Relaxed structures: ScBr2I

In ScBr2I, a fraction x of the I atoms was replaced by Cl. Every composition used one cell of 8 atoms with 2 of these sites, and the atoms and the lattice relaxed.

ScBr2I (C2/m), relaxed in vdW-DF2 (VASP):
{"group": "C2/m", "cell": {"a": 6.896, "b": 12.577, "c": 6.902, "beta": 105.79}, "sites": [["Br", "8j", 0.2421, 0.3183, 0.2337], ["I", "4i", 0.2265, 0, 0.2595], ["Sc", "4g", 0, 0.1698, 0]]}

ScBr2I (C2/m), relaxed in sX-LDA (VASP):
{"group": "C2/m", "cell": {"a": 6.619, "b": 12.051, "c": 6.638, "beta": 105.74}, "sites": [["Br", "8j", 0.2409, 0.3194, 0.2355], ["I", "4i", 0.229, 0, 0.2623], ["Sc", "4g", 0, 0.17, 0]]}

ScBr2I (C2/m), relaxed in LDA (CP2K):
{"group": "C2/m", "cell": {"a": 6.55, "b": 11.947, "c": 6.542, "beta": 104.98}, "sites": [["Br", "8j", 0.2368, 0.3203, 0.2376], ["I", "4i", 0.2295, 0, 0.2643], ["Sc", "4g", 0, 0.1695, 0]]}

Sc2Br4ICl (Cm), relaxed in rVV10 (our DFT code):
{"group": "Cm", "cell": {"a": 6.759, "b": 11.679, "c": 6.76, "beta": 110.84}, "sites": [["Br", "4b", 0.2509, 0.1706, 0.7695], ["Br", "4b", 0.2738, 0.3201, 0.2525], ["Cl", "2a", 0.2043, 0, 0.2236], ["I", "2a", 0.2341, 0.5, 0.7211], ["Sc", "4b", 0.0061, 0.1668, 0.0056]]}

Sc2Br4ICl (Cm), relaxed in r2SCAN+D3(BJ) (our DFT code):
{"group": "Cm", "cell": {"a": 6.726, "b": 11.642, "c": 6.817, "beta": 110.42}, "sites": [["Br", "4b", 0.2511, 0.1726, 0.7745], ["Br", "4b", 0.2725, 0.3187, 0.2473], ["Cl", "2a", 0.2005, 0, 0.218], ["I", "2a", 0.2403, 0.5, 0.727], ["Sc", "4b", 0.0059, 0.1668, 0.0057]]}

Sc2Br4ICl (Cm), relaxed in vdW-DF2 (VASP):
{"group": "Cm", "cell": {"a": 6.917, "b": 11.95, "c": 6.962, "beta": 110.93}, "sites": [["Br", "4b", 0.2501, 0.1725, 0.7749], ["Br", "4b", 0.2753, 0.3179, 0.248], ["Cl", "2a", 0.1986, 0, 0.218], ["I", "2a", 0.2393, 0.5, 0.7248], ["Sc", "4b", 0.0057, 0.1667, 0.0057]]}

Sc2Br4ICl (Cm), relaxed in sX-LDA (VASP):
{"group": "Cm", "cell": {"a": 6.645, "b": 11.542, "c": 6.737, "beta": 110.76}, "sites": [["Br", "4b", 0.2251, 0.1821, 0.751], ["Br", "4b", 0.2501, 0.3273, 0.2264], ["Cl", "2a", 0.2992, 0.5, 0.7815], ["I", "2a", 0.2621, 0, 0.2743], ["Sc", "4b", 0.4942, 0.3333, 0.9946]]}

Sc2Br4ICl (Cm), relaxed in LDA (CP2K):
{"group": "Cm", "cell": {"a": 6.582, "b": 11.373, "c": 6.616, "beta": 110.8}, "sites": [["Br", "4b", 0.2509, 0.1704, 0.7697], ["Br", "4b", 0.2743, 0.3197, 0.2524], ["Cl", "2a", 0.2044, 0, 0.2238], ["I", "2a", 0.2332, 0.5, 0.7215], ["Sc", "4b", 0.0059, 0.1666, 0.0053]]}

ScBr2Cl (C2/m), relaxed in rVV10 (our DFT code):
{"group": "C2/m", "cell": {"a": 6.69, "b": 11.257, "c": 6.572, "beta": 109.25}, "sites": [["Br", "8j", 0.2466, 0.1718, 0.7532], ["Cl", "4i", 0.2125, 0, 0.2316], ["Sc", "4g", 0, 0.1641, 0]]}

ScBr2Cl (C2/m), relaxed in r2SCAN+D3(BJ) (our DFT code):
{"group": "C2/m", "cell": {"a": 6.661, "b": 11.219, "c": 6.626, "beta": 108.94}, "sites": [["Br", "8j", 0.2464, 0.1737, 0.7578], ["Cl", "4i", 0.2087, 0, 0.2264], ["Sc", "4g", 0, 0.1641, 0]]}

ScBr2Cl (C2/m), relaxed in vdW-DF2 (VASP):
{"group": "C2/m", "cell": {"a": 6.839, "b": 11.475, "c": 6.738, "beta": 109.07}, "sites": [["Br", "8j", 0.2466, 0.1735, 0.7573], ["Cl", "4i", 0.2072, 0, 0.2273], ["Sc", "4g", 0, 0.1642, 0]]}

ScBr2Cl (C2/m), relaxed in LDA (CP2K):
{"group": "C2/m", "cell": {"a": 6.518, "b": 10.937, "c": 6.408, "beta": 108.8}, "sites": [["Br", "8j", 0.2479, 0.1713, 0.7528], ["Cl", "4i", 0.2113, 0, 0.2321], ["Sc", "4g", 0, 0.1642, 0]]}
